Relaxed point defects in LaInO3 (Pnma)

Each is one defect in a periodic cell, named by the atoms that it adds and removes. Nearby atoms may have rearranged, and its site needn't be the most stable one. Unless it was free, the lattice is the bulk crystal's, which may come from another functional.

One interstitial Ca atom (CaIn16La16O48), relaxed in r2SCAN with the lattice free:
81
Lattice="0.1178 0.0198 -11.6635 -5.9062 -8.3029 -5.7558 -0.0195 16.639 -0.0276" pbc="T T T"
O -5.542 -2.036 -16.756
In -4.769 6.758 -15.665
La -5.564 -6.184 -14.611
La -5.511 2.15 -14.598
In -2.845 4.184 -14.551
In -2.812 -4.073 -14.483
O -3.098 2.121 -13.928
O -3.216 10.603 -13.803
O -4.612 -0.41 -13.365
O -4.545 -3.437 -13.296
O -4.632 4.628 -13.236
O -4.683 7.821 -13.218
O -1.637 4.803 -12.897
O -1.688 -0.436 -12.767
O -1.589 7.797 -12.756
O -1.628 13.094 -12.73
La -3.166 -1.984 -11.656
La -3.147 6.33 -11.748
In -5.758 -4.143 -11.634
In -5.812 0.088 -11.604
La -2.54 2.017 -11.568
In 0.102 8.38 -11.65
In -5.774 -8.183 -11.473
La -2.516 10.554 -11.538
In -5.787 4.055 -11.428
O -5.784 -2.036 -10.996
O -5.635 6.23 -10.981
O -3.949 8.931 -10.568
O -3.97 0.364 -10.517
O -4.024 3.505 -10.467
O -4.043 -4.555 -10.435
O -1.092 0.611 -10.008
O -1.102 3.67 -9.997
O -1.104 12.009 -9.891
O -1.045 8.822 -9.848
O -2.697 6.268 -9.342
O -2.595 -2.067 -9.229
La -5.552 -6.118 -8.808
In -2.864 4.13 -8.81
In -2.916 8.407 -8.766
In -2.897 -4.14 -8.664
In -2.831 0.021 -8.714
La -5.492 2.07 -8.674
La -0.17 6.343 -8.696
O -3.041 2.051 -8.073
O -4.928 8.249 -7.992
O -3.157 10.469 -8.039
O -4.756 4.322 -7.776
La -0.574 14.461 -7.777
O -4.726 -3.592 -7.544
O -4.713 -0.403 -7.547
O -1.523 4.607 -7.206
O -1.687 7.869 -7.066
O -1.815 -0.388 -6.787
O -1.89 12.817 -6.73
O -0.173 2.122 -6.502
O -0.211 10.418 -6.533
O -5.117 6.336 -6.121
In -5.841 -8.153 -6.028
La -2.674 6.115 -5.994
In -5.83 4.225 -5.796
La -3.376 -2.034 -5.74
La -2.598 2.035 -5.708
La -2.602 10.487 -5.69
O -4.214 8.818 -4.705
O -4.146 -4.599 -4.596
O -4.103 0.431 -4.638
O -4.122 3.659 -4.65
O -1.213 3.745 -4.2
O -1.186 0.654 -4.108
O -1.08 8.886 -4.14
O -1.158 11.929 -3.992
O -2.729 6.251 -3.632
O -2.598 -2.049 -3.512
In -2.907 0.028 -2.88
La -0.291 6.312 -2.821
Ca -2.865 8.516 -2.808
La -0.174 14.507 -2.772
O -0.308 2.185 -0.77
O -0.271 10.426 -0.617
In -0.025 4.184 -0.041
